Relaxed structures: amorphous SiO2/HfO2 with an oxide layer of 75% Ga and 25% Po

Each slab has the added oxide between SiO2 below and HfO2 above. Learned potentials melted, quenched and relaxed it. DFT then relaxed only its middle, for up to 12 steps.

A slab (Ga6Hf24O109Po2Si24), relaxed in r2SCAN:
165
Lattice="10.5 0 0 0 10.5 0 0 0 29" pbc="T T F"
O 2.502 4.258 5.133
O 5.231 5.897 5.355
O 10.445 3.09 5.551
Si 3.899 4.96 5.783
O 7.493 2.953 5.977
O 7.966 6.501 6.012
Si 1.437 3.488 6.146
O 4.702 3.563 6.11
Si 9.06 3.06 6.492
Si 6.396 6.218 6.499
O 0.376 6.528 6.525
O 2.119 2.193 6.81
O 3.147 6.063 6.755
Si 6.14 3.351 6.859
Si 9.309 6.097 6.895
O 9.16 4.525 7.136
O 6.425 4.864 7.436
Si 1.668 5.991 7.445
O 5.918 7.503 7.355
O 9.197 1.808 7.525
O 1.319 4.409 7.506
O 5.834 2.175 7.929
O 5.696 10.062 8.094
O 3.481 0.656 8.175
O 9.209 6.753 8.343
Si 2.323 1.757 8.363
Si 6.169 8.598 8.514
Si 5.029 0.92 8.594
O 7.749 8.847 8.706
O 0.892 1.212 8.884
O 1.892 6.64 8.925
Si 9.854 1.72 9.008
Si 8.844 7.885 9.369
O 2.835 2.838 9.489
O 9.777 3.264 9.542
O 10.349 8.367 9.723
O 5.468 8.22 9.953
O 9.152 0.733 10.129
Si 0.871 7.128 10.065
O 5.299 1.207 10.156
O 0.228 5.707 10.473
O 8.225 7.167 10.668
Si 10.318 4.175 10.757
Si 2.577 2.963 11.095
O 1.672 7.811 11.252
O 1.033 3.31 11.384
Si 5.179 8.337 11.56
Si 9.189 0.359 11.744
O 3.429 4.188 11.747
Ga 4.749 0.976 11.824
O 2.977 1.592 11.905
O 9.189 4.341 11.858
O 0.299 0.423 12.137
O 4.046 7.298 12.072
Si 8.066 7.808 12.133
O 8.771 9.287 12.111
O 4.566 9.715 12.108
O 6.501 7.942 12.398
O 8.314 1.395 12.583
Si 2.531 7.521 12.553
Si 3.134 4.775 13.242
O 8.749 6.712 13.176
Si 8.792 5.02 13.258
O 2.167 6.11 13.255
O 5.564 1.477 13.454
O 7.39 4.303 13.518
Ga 7.213 2.476 13.568
O 1.973 8.684 13.598
Po 1.585 0.317 13.658
O 4.561 5.026 13.916
O 2.135 3.713 13.988
O 10.034 4.723 14.322
Ga 5.28 0.169 14.841
O 10.474 10.137 14.829
Si 0.816 3.885 14.936
O 6.507 9.379 14.902
O 0.385 2.282 15.124
Po 10.392 8.162 15.237
O 3.547 10.107 15.198
Si 5.122 5.762 15.274
O 6.615 6.406 15.29
O 7.483 2.516 15.368
O 4.079 7.003 15.478
Ga 6.9 8.036 15.996
Ga 3.259 8.463 15.986
O 1.263 4.561 16.31
O 5.042 4.607 16.395
O 8.79 8.435 16.439
O 1.442 8.53 16.479
O 5.629 0.911 16.582
Ga 9.97 1.679 16.558
Si 7.031 1.727 16.659
O 8.378 0.767 16.833
O 6.467 8.253 17.838
O 0.112 0.481 17.86
O 10.007 3.011 17.929
O 7.014 2.765 17.971
O 3.453 8.507 17.958
O 3.252 5.811 18.113
O 3.284 0.488 18.169
O 3.227 3.29 18.223
O 6.829 5.506 18.236
O 10.162 5.626 18.207
Hf 4.9 4.595 18.345
Hf 1.602 4.652 18.289
Hf 8.747 9.789 18.368
O 10.398 8.566 18.532
Hf 1.665 9.746 18.488
Hf 5.035 9.908 18.476
Hf 8.516 4.515 18.568
O 6.885 0.083 18.684
Hf 6.748 7.116 19.617
Hf 3.293 1.922 19.66
Hf 10.407 1.922 19.685
Hf 10.214 7.024 19.745
Hf 3.321 7.177 19.657
Hf 6.845 1.755 19.802
O 8.82 0.737 19.859
O 1.545 0.777 19.942
O 5.012 6.048 19.896
O 1.534 6.108 19.854
O 4.992 0.805 19.976
O 5.191 3.282 20.028
O 1.425 3.383 20.044
O 8.48 5.967 20.038
O 8.38 8.511 20.021
O 8.536 3.275 20.148
O 5.057 8.594 20.083
O 1.846 8.652 20.147
O 3.311 2.19 21.791
O 6.813 2.193 21.79
O 10.314 2.19 21.791
O 3.312 7.441 21.794
O 6.816 7.442 21.793
O 10.315 7.441 21.793
O 3.318 4.717 21.987
O 6.819 4.719 21.985
O 10.319 4.718 21.987
O 3.317 9.966 21.987
O 6.818 9.968 21.984
O 10.318 9.966 21.986
Hf 1.568 3.602 22.277
Hf 5.068 3.604 22.274
Hf 8.568 3.604 22.274
Hf 1.567 8.853 22.278
Hf 5.067 8.854 22.276
Hf 8.567 8.854 22.277
Hf 3.318 0.94 23.375
Hf 6.819 0.94 23.373
Hf 10.318 0.939 23.375
Hf 3.32 6.187 23.377
Hf 6.819 6.188 23.376
Hf 10.32 6.189 23.377
O 1.564 2.232 23.75
O 5.065 2.233 23.746
O 8.565 2.233 23.746
O 5.065 7.483 23.748
O 1.571 5.04 23.802
O 5.07 5.042 23.8
O 8.569 5.042 23.8
O 1.565 7.482 23.752
O 8.568 7.483 23.75
O 1.568 10.291 23.801
O 5.069 10.292 23.8
O 8.568 10.292 23.8

A slab (Ga6Hf24O109Po2Si24), relaxed in r2SCAN:
165
Lattice="10.5 0 0 0 10.5 0 0 0 29" pbc="T T F"
O 4.016 4.548 5.421
O 1.372 5.433 5.54
O 9.2 5.596 5.493
O 5.059 8.904 5.501
O 6.581 5.103 5.627
O 3.246 7.139 5.6
O 7.426 7.683 5.666
O 7.062 10.428 5.739
O 5.934 2.507 5.784
O 8.515 2.015 5.888
O 2.529 9.743 5.879
Si 2.9 5.617 6.008
O 0.161 3.307 6.061
Si 5.436 4.038 6.092
Si 7.759 6.128 6.075
O 0.315 0.647 6.19
Si 0.003 4.905 6.214
Si 3.629 8.592 6.172
Si 6.535 8.962 6.168
Si 7.073 1.446 6.318
Si 9.963 1.967 6.59
Si 1.467 10.311 6.964
O 2.956 5.472 7.633
O 5.168 4.098 7.707
O 7.894 6.068 7.686
O 0.84 8.974 7.682
O 10.377 5.223 7.813
O 3.792 8.636 7.808
O 6.391 8.9 7.807
O 7.075 1.338 7.937
O 2.117 0.875 8.037
O 9.82 1.981 8.21
O 5.305 6.587 8.167
Si 4.356 5.309 8.432
O 4.625 1.343 8.516
Si 5.158 8.145 8.549
Si 9.157 5.873 8.666
Si 3.144 1.41 9.117
Si 10.454 8.794 9.073
Si 6.106 1.65 9.17
O 9.71 7.354 9.179
O 9.436 10.077 9.201
O 2.667 2.891 9.512
Si 9.713 1.155 9.584
O 6.497 3.117 9.792
O 8.68 4.802 9.772
O 4.006 5.016 10.002
O 5.093 8.253 10.144
O 6.362 0.536 10.282
O 3.037 0.359 10.362
O 1.002 8.985 10.364
O 0.543 1.073 10.535
O 8.736 2.089 10.463
Si 7.929 3.54 10.48
Si 3.075 3.878 10.743
Si 1.591 10.41 10.913
O 1.738 4.537 11.441
Si 4.901 8.364 11.735
Si 6.557 0.205 11.848
O 3.756 2.931 11.869
O 7.863 3.917 12.031
O 7.876 9.771 12.004
O 5.18 9.889 12.208
O 3.44 7.954 12.296
O 1.87 10.33 12.539
O 5.991 7.472 12.601
O 6.606 1.495 12.805
Si 1.291 4.325 13.007
Ga 8.049 2.526 13.139
O 10.288 4.875 13.301
O 1.357 2.764 13.438
Po 1.669 8.382 13.395
Hf 3.193 1.814 13.454
O 9.237 1.179 13.633
Ga 8.571 9.864 13.663
O 2.339 5.248 13.881
O 10.377 9.441 14.169
O 4.486 0.813 14.452
O 4.91 5.804 14.466
Po 5.441 7.789 14.568
Ga 0.237 0.823 14.652
Si 9.42 4.852 14.696
O 3.921 3.322 14.758
O 8.4 3.479 14.773
O 8.628 6.256 14.818
O 7.249 9.389 14.845
Si 3.583 4.956 14.922
O 2.765 8.682 15.006
O 1.985 0.888 15.117
O 10.387 4.598 15.937
Hf 5.016 1.918 16.037
O 6.937 1.281 16.177
O 9.921 0.979 16.306
Ga 8.551 2.24 16.259
Ga 2.666 10.113 16.276
O 3.201 5.41 16.397
Ga 8.312 7.05 16.412
O 6.507 7.543 16.359
O 4.233 0.324 17.041
O 8.856 8.722 17.045
Hf 7.091 9.737 16.953
O 4.767 3.25 17.428
O 1.536 9.377 17.571
O 8.684 3.14 17.808
O 8.575 5.903 17.821
O 1.65 3.681 17.902
Hf 10.431 4.735 17.938
Hf 10.102 10.195 18.127
Hf 3.725 4.75 18.214
O 8.191 0.284 18.295
O 0.651 6.516 18.348
O 5.693 9.187 18.414
O 5.553 5.829 18.594
O 3.225 6.693 19.043
O 2.907 1.249 19.149
Hf 4.637 0.403 19.245
O 10.327 1.335 19.249
Hf 1.62 7.969 19.169
O 6.291 1.412 19.379
Hf 7.411 5.714 19.386
Hf 8.196 2.098 19.482
Hf 1.529 2.546 19.535
Hf 4.976 7.617 19.56
O 10.448 9.022 19.728
O 10.238 3.892 19.828
O 3.449 9.127 19.845
O 7.083 3.837 19.892
O 3.148 3.858 19.914
O 6.881 7.462 20.121
O 1.505 0.178 21.478
O 5.008 0.177 21.476
O 8.505 0.177 21.481
O 1.506 5.426 21.467
O 5.008 5.427 21.466
O 8.507 5.426 21.465
O 1.507 2.897 21.666
O 5.004 2.898 21.666
O 8.505 2.898 21.667
O 1.506 8.152 21.671
O 5.005 8.15 21.67
O 8.506 8.151 21.671
Hf 3.256 4.011 21.95
Hf 6.755 4.013 21.948
Hf 10.256 4.012 21.948
Hf 3.257 9.264 21.961
Hf 6.756 9.264 21.962
Hf 10.256 9.265 21.963
Hf 1.506 1.428 23.061
Hf 5.005 1.426 23.06
Hf 8.504 1.43 23.062
Hf 1.506 6.673 23.053
Hf 5.005 6.673 23.053
Hf 8.505 6.672 23.053
O 3.26 0.129 23.435
O 6.754 0.131 23.437
O 10.257 0.132 23.438
O 3.257 5.377 23.423
O 6.758 5.378 23.423
O 10.255 5.377 23.423
O 3.254 2.571 23.481
O 6.754 2.574 23.479
O 10.256 2.574 23.477
O 3.254 7.817 23.483
O 6.754 7.818 23.481
O 10.256 7.818 23.482

A slab (Ga6Hf24O109Po2Si24), relaxed in r2SCAN:
165
Lattice="10.5 0 0 0 10.5 0 0 0 29" pbc="T T F"
O 6.726 3.791 5.206
O 4.233 2.712 5.276
O 1.91 1.123 5.665
O 9.252 4.657 5.702
Si 5.255 3.833 5.891
O 4.84 5.424 5.87
O 0.233 6.815 6.019
O 0.331 9.541 6.041
Si 3.357 1.663 6.192
Si 7.985 3.82 6.234
O 4.16 0.255 6.42
O 8.543 8.26 6.495
O 8.288 2.269 6.552
Si 10.364 5.351 6.657
Si 10.164 8.204 6.654
Si 1.011 0.326 6.767
O 1.026 4.237 6.8
O 6.202 9.382 6.894
O 4.175 7.852 7.026
Si 4.406 6.244 7.235
Si 4.647 9.438 7.273
O 10.489 1.35 7.472
O 2.946 2.609 7.473
O 5.408 3.419 7.488
Si 7.622 9.087 7.547
O 7.623 4.59 7.624
O 3.037 5.492 7.626
Si 8.918 1.454 7.79
Si 2.288 4.052 7.801
O 8.337 10.475 7.884
O 1.908 10.267 7.991
O 9.9 5.67 8.19
O 10.433 8.205 8.268
O 5.475 5.844 8.444
Si 6.268 4.406 8.477
O 4.267 9.809 8.814
O 7.386 8.302 8.933
O 8.599 2.178 9.188
Si 10.288 6.881 9.195
Si 2.773 10.335 9.322
O 2.209 4.019 9.48
O 6.582 3.569 9.846
O 1.207 6.751 9.945
O 2.548 1.193 10.079
O 2.045 9.233 10.249
O 9.098 7.011 10.317
O 3.837 7.335 10.307
Si 7.663 7.767 10.409
Si 7.797 2.648 10.481
Si 2.295 7.728 10.622
O 4.501 4.879 10.693
Si 3.022 4.193 10.905
O 6.446 6.8 10.97
Si 4.882 6.386 11.118
O 7.599 1.213 11.295
O 8.597 3.651 11.433
O 7.685 9.02 11.419
Ga 1.858 1.738 11.67
O 3.218 2.931 11.852
O 2.253 5.275 11.901
Si 8.283 10.404 12.023
O 9.888 10.357 12.159
O 0.417 2.673 12.255
O 2.132 7.784 12.268
Si 9.613 3.483 12.71
O 4.413 6.524 12.727
O 2.013 0.271 12.841
Si 2.767 6.401 12.921
O 9.877 5.011 13.22
Ga 0.627 9.377 13.161
O 7.708 10.394 13.578
O 10.321 7.908 13.777
O 4.498 10.006 13.765
O 8.756 2.729 13.87
Si 3.041 0.085 14.137
O 2.158 6.284 14.413
Po 7.106 6.645 14.434
Ga 6.113 10.043 14.539
Hf 10.412 6.137 14.745
Ga 8.413 1.241 14.755
O 2.036 9.43 14.778
O 3.246 1.425 15.013
O 6.322 4.919 15.121
O 6.552 1.29 15.322
O 6.484 8.373 15.272
Ga 2.307 7.832 15.638
O 8.627 6.589 15.725
O 9.696 0.499 15.766
O 10.436 4.426 15.876
Po 2.451 3.113 16.135
Hf 6.232 3.146 16.137
O 3.979 7.659 16.165
O 0.741 7.339 16.423
O 4.224 3.978 16.753
O 7.962 3.174 16.947
Si 9.965 0.346 17.357
O 2.768 1.749 17.612
Hf 9.778 3.946 17.66
O 0.705 9.778 17.723
O 1.455 3.943 17.821
O 10.357 1.879 17.863
O 5.683 2.191 17.909
O 5.844 5.917 17.927
Hf 4.724 7.727 17.943
O 5.869 9.556 17.892
O 8.829 9.709 17.858
Hf 10.016 7.874 17.963
O 10.23 5.872 18.316
Hf 4.432 0.562 18.42
O 3.393 9.219 18.451
Ga 4.34 4.7 18.612
O 3.276 6.341 18.632
O 8.253 7.626 19.109
O 8.19 4.249 19.226
Hf 1.659 2.398 19.401
Hf 7.06 2.521 19.421
Hf 1.53 5.59 19.372
Hf 7.266 9.587 19.358
O 8.116 0.907 19.507
Hf 7.102 5.976 19.488
Hf 1.756 9.692 19.521
O 0.752 7.788 19.646
O 2.983 4.007 19.718
O 3.03 0.817 19.834
O 5.683 4.229 19.901
O 5.754 7.679 19.905
O 5.681 0.627 19.959
O 0.508 0.685 19.99
O 0.344 3.972 19.956
O 1.614 2.422 21.558
O 6.864 2.424 21.557
O 1.611 5.912 21.559
O 6.863 5.914 21.559
O 1.61 9.413 21.555
O 6.86 9.418 21.553
O 9.583 9.416 21.745
O 4.336 2.414 21.758
O 9.585 2.416 21.751
O 4.334 5.912 21.758
O 9.584 5.915 21.755
O 4.332 9.41 21.751
Hf 0.198 0.666 22.037
Hf 5.445 0.662 22.039
Hf 0.2 4.165 22.041
Hf 5.451 4.164 22.045
Hf 0.197 7.665 22.038
Hf 5.446 7.662 22.041
Hf 2.862 2.412 23.145
Hf 8.112 2.414 23.141
Hf 2.86 5.91 23.146
Hf 8.112 5.915 23.144
Hf 2.859 9.408 23.142
Hf 8.111 9.414 23.137
O 1.563 0.666 23.511
O 6.815 0.668 23.511
O 1.567 4.165 23.519
O 6.818 4.168 23.52
O 1.563 7.662 23.514
O 6.815 7.669 23.512
O 4.004 0.657 23.564
O 9.256 0.662 23.562
O 4.01 4.16 23.571
O 9.259 4.163 23.565
O 4.005 7.662 23.569
O 9.256 7.668 23.563

A slab (Ga6Hf24O109Po2Si24), relaxed in r2SCAN:
165
Lattice="10.5 0 0 0 10.5 0 0 0 29" pbc="T T F"
O 7.251 0.693 5.424
O 4.544 0.043 5.508
O 0.292 7.362 5.455
O 9.718 9.804 5.54
O 3.735 7.748 5.649
O 1.915 9.595 5.58
O 5.562 2.706 5.898
O 0.119 4.393 5.873
Si 0.486 8.895 6.025
Si 3.477 9.357 6.03
Si 5.759 1.071 6.061
Si 8.717 0.44 6.156
O 9.642 1.796 6.155
O 4.323 5.068 6.155
Si 0.344 5.976 6.352
Si 3.5 6.407 6.611
Si 5.507 4.121 6.77
O 1.92 6.02 6.829
Si 10.071 3.192 6.867
O 6.832 5.11 6.902
O 9.479 6.137 7.281
O 8.721 3.647 7.632
O 8.28 10.356 7.628
O 5.866 0.78 7.658
O 0.529 8.757 7.659
O 3.595 9.379 7.659
Si 8.234 5.179 7.769
O 4.152 6.838 8.038
O 6.113 8.684 8.044
O 0.654 3.058 8.083
O 5.189 3.599 8.278
Si 6.819 10.139 8.311
Si 4.563 8.34 8.463
O 0.574 0.648 8.655
Si 0.458 9.596 9.031
O 7.457 5.198 9.231
Si 0.517 2.111 9.375
Si 6.232 4.011 9.521
O 7.111 2.651 9.72
O 9.805 8.761 9.798
O 6.879 10.296 9.912
O 0.245 4.999 10.02
O 4.26 8.729 10.022
O 1.719 9.304 10.018
O 9.636 2.04 10.217
O 1.661 2.777 10.347
Si 8.212 2.463 10.86
Si 1.489 4.3 10.911
O 5.438 4.273 10.852
Si 3.005 9.166 10.986
Si 9.647 5.058 11.247
O 2.766 5.126 11.283
Si 9.571 8.247 11.297
O 9.208 6.613 11.38
O 8.484 3.96 11.522
Si 7.218 10.26 11.484
O 8.454 9.29 11.744
O 3.129 0.107 11.783
O 7.665 1.296 11.875
Ga 4.503 5.341 11.944
O 5.601 6.803 11.925
O 2.872 7.992 12.09
O 0.367 4.365 12.241
O 6.106 9.486 12.424
O 0.08 8.399 12.567
O 1.07 1.631 12.768
Si 2.602 1.142 12.924
Si 6.192 7.866 12.944
O 3.615 2.422 13.078
Ga 1.787 7.601 13.433
O 7.673 7.566 13.523
Ga 0.438 3.084 13.703
O 4.294 4.837 13.782
Ga 9.412 7.521 13.899
O 0.417 6.436 14.11
O 5.184 7.918 14.249
Si 3.428 3.527 14.289
O 2.745 0.48 14.433
O 9.274 2.953 14.548
O 1.857 3.774 14.567
O 7.467 0.475 14.997
O 2.781 6.6 14.98
O 1.604 8.818 14.969
O 6.598 5.541 15.135
O 0.142 0.483 15.239
Po 5.726 9.984 15.333
Si 1.61 10.385 15.445
Ga 9.053 1.205 15.531
Hf 4.732 6.39 15.541
O 4.048 3.055 15.737
O 9.645 7.822 15.698
Po 7.638 3.976 15.776
Hf 1.125 7.047 16.037
O 6.689 8.527 16.279
Ga 8.399 8.468 16.784
O 4.275 7.799 16.906
O 2.152 0.335 16.956
O 8.616 2.209 17
O 8.729 5.138 16.954
O 4.891 0.291 17.065
Hf 3.424 2.192 17.446
O 1.243 8.441 17.516
O 1.532 2.822 17.617
O 5.19 5.525 17.557
O 1.542 5.819 17.64
O 8.859 10.078 17.63
O 5.318 2.382 18.351
O 8.586 7.496 18.395
Hf 4.95 7.46 18.68
Hf 8.762 2.158 18.919
Hf 1.437 4.241 18.916
Hf 1.643 10.234 18.896
Hf 5.338 0.318 19.022
O 3.392 3.707 19.021
O 7.39 3.745 19.047
Hf 8.615 5.448 18.978
O 6.231 9.003 19.021
Hf 5.366 4.291 19.117
Hf 1.638 7.346 19.119
O 9.964 3.739 19.179
O 3.136 8.83 19.24
O 3.317 0.935 19.422
Hf 8.787 9.249 19.373
O 7.187 0.944 19.635
O 10.352 0.939 19.563
O 6.672 6.166 19.612
O 3.439 6.336 19.633
O 0.02 6.143 19.669
O 0.216 8.84 19.686
O 1.669 4.939 21.24
O 5.169 4.937 21.238
O 8.666 4.939 21.241
O 1.67 10.189 21.238
O 5.167 10.186 21.239
O 8.666 10.189 21.236
O 1.669 2.216 21.433
O 5.168 2.213 21.434
O 8.667 2.215 21.433
O 1.667 7.464 21.432
O 5.168 7.461 21.433
O 8.667 7.463 21.433
Hf 3.417 1.098 21.724
Hf 6.917 1.098 21.724
Hf 10.418 1.101 21.72
Hf 3.416 6.348 21.722
Hf 6.917 6.348 21.724
Hf 10.417 6.349 21.724
Hf 1.669 3.684 22.824
Hf 5.169 3.683 22.822
Hf 8.668 3.684 22.824
Hf 1.669 8.934 22.82
Hf 5.168 8.932 22.823
Hf 8.668 8.934 22.82
O 6.918 2.534 23.25
O 10.418 2.536 23.248
O 3.418 4.975 23.195
O 6.915 4.975 23.196
O 10.418 4.977 23.197
O 3.417 7.784 23.247
O 6.918 7.784 23.249
O 10.418 7.787 23.248
O 3.417 10.225 23.196
O 6.918 10.225 23.195
O 10.417 10.227 23.19
O 3.418 2.534 23.251

A slab (Ga6Hf24O109Po2Si24), relaxed in r2SCAN:
165
Lattice="10.5 0 0 0 10.5 0 0 0 29" pbc="T T F"
O 6.674 5.241 5.407
O 9.338 4.465 5.547
O 8.583 6.984 5.636
O 5.724 2.921 5.651
O 5.652 0.36 5.78
O 0.932 2.723 5.923
O 3.814 4.537 5.862
O 0.122 8.522 5.878
O 7.84 9.416 5.874
Si 8.158 5.497 6.036
O 5.369 8.294 6.027
O 1.144 0.239 6.121
Si 5.435 4.437 6.105
O 3.397 1.702 6.214
O 3.029 6.829 6.243
Si 9.041 8.372 6.292
Si 5.002 1.686 6.396
Si 6.322 9.556 6.44
Si 0.051 3.935 6.501
Si 1.845 1.586 6.623
O 1.177 5.092 6.723
Si 1.333 9.261 6.725
Si 2.759 5.348 6.824
O 2.973 9.179 6.768
Si 4.019 7.942 6.858
O 5.596 4.886 7.667
O 8.157 5.403 7.664
O 5.412 1.902 7.942
O 9.838 3.473 7.896
O 8.956 8.503 7.914
O 6.14 9.698 8.058
O 1.737 1.59 8.243
O 4.577 7.365 8.295
O 0.969 8.95 8.281
O 3.217 5.222 8.407
Si 8.679 4.283 8.714
Si 4.744 5.787 8.72
Si 9.995 9.21 8.927
O 9.903 0.354 8.976
O 7.448 3.324 9.172
Si 6.147 2.353 9.31
Si 0.786 1.155 9.509
Si 5.698 10.04 9.546
O 4.063 10.115 9.534
O 6.449 0.918 10.002
O 9.167 5.075 10.011
O 5.236 5.668 10.231
O 5.048 3.084 10.255
O 0.147 2.374 10.387
O 10.062 8.586 10.412
O 1.769 0.31 10.538
O 2.259 8.271 10.612
O 6.099 8.934 10.656
Si 3 9.725 10.695
Si 4.949 4.387 11.194
O 0.544 6.338 11.313
Si 0.802 7.941 11.275
Si 9.642 5.533 11.478
Si 10.048 2.549 11.884
O 3.496 4.516 11.873
O 3.968 9.613 12.056
O 8.669 1.805 12.246
Si 5.547 9.076 12.191
O 9.966 4.143 12.294
O 6.141 4.348 12.307
O 8.602 6.422 12.303
O 0.817 8.544 12.768
O 0.67 1.986 12.904
O 6.451 10.215 12.923
O 5.752 7.66 12.951
Ga 7.288 6.819 13.454
Ga 3.051 4.755 13.566
Hf 7.695 0.915 13.771
Si 6.205 4.019 13.896
O 9.667 0.108 14.222
O 1.971 6.085 14.202
Ga 1.675 7.904 14.195
Si 0.371 1.22 14.293
O 6.862 2.62 14.291
O 4.626 3.946 14.373
O 1.738 0.491 14.624
O 6.975 5.288 14.566
O 2.182 3.693 14.899
O 3.232 8.57 14.99
O 7.877 7.588 15.059
Po 0.314 4.393 15.235
O 10.314 2.389 15.358
O 5.237 0.108 15.646
O 0.488 8.188 15.599
Hf 3.314 0.106 15.692
O 7.737 10.476 15.666
Hf 9.151 9.081 15.775
O 4.922 5.938 16.089
Ga 3.948 7.424 16.217
Hf 3.953 3.659 16.344
Hf 6.898 6.367 16.615
O 3.245 1.85 16.82
O 0.545 4.833 17.176
O 8.182 4.982 17.172
Hf 6.426 10.105 17.164
O 5.316 8.263 17.25
Ga 1.148 8.783 17.296
O 10.16 10.044 17.313
O 5.517 3.675 17.404
O 2.493 7.221 17.367
O 8.074 8.158 17.443
O 2.617 9.885 17.387
O 3.142 4.576 17.912
O 5.168 0.85 18.228
O 7.796 0.905 18.232
O 0.36 7.648 18.521
Po 1.65 5.884 18.644
O 6.28 5.993 18.745
Hf 3.092 0.969 18.81
O 1.191 1.321 18.851
Hf 9.798 0.875 18.985
Ga 9.103 7.978 19.048
Hf 8.086 4.506 19.073
Hf 4.857 4.456 19.182
Hf 5.026 8.13 19.338
O 6.421 9.473 19.377
O 9.108 2.785 19.648
Hf 6.431 1.248 19.65
O 6.545 3.251 19.656
O 8.867 6.25 19.74
O 3.784 6.296 19.736
O 3.842 2.662 19.763
O 3.697 9.63 19.754
O 9.185 9.658 19.819
O 5.117 0.982 21.405
O 10.369 0.99 21.41
O 5.111 4.485 21.4
O 10.362 4.499 21.407
O 5.119 7.98 21.408
O 10.37 8.004 21.417
O 2.588 0.988 21.602
O 7.838 0.989 21.606
O 2.582 4.488 21.593
O 7.834 4.494 21.6
O 2.588 7.991 21.605
O 7.84 7.993 21.612
Hf 3.698 2.739 21.882
Hf 8.948 2.743 21.887
Hf 3.702 6.237 21.883
Hf 8.952 6.243 21.896
Hf 3.704 9.739 21.889
Hf 8.956 9.743 21.901
Hf 1.115 0.992 22.995
Hf 6.364 0.986 22.993
Hf 1.114 4.492 22.99
Hf 6.36 4.487 22.988
Hf 1.12 7.993 23
Hf 6.365 7.986 22.997
O 2.258 2.742 23.412
O 5.063 2.738 23.359
O 7.505 2.74 23.412
O 10.314 2.751 23.361
O 2.264 6.238 23.411
O 5.067 6.231 23.362
O 7.51 6.236 23.421
O 10.321 6.247 23.37
O 2.263 9.743 23.417
O 5.068 9.735 23.366
O 7.51 9.74 23.423
O 10.32 9.751 23.381
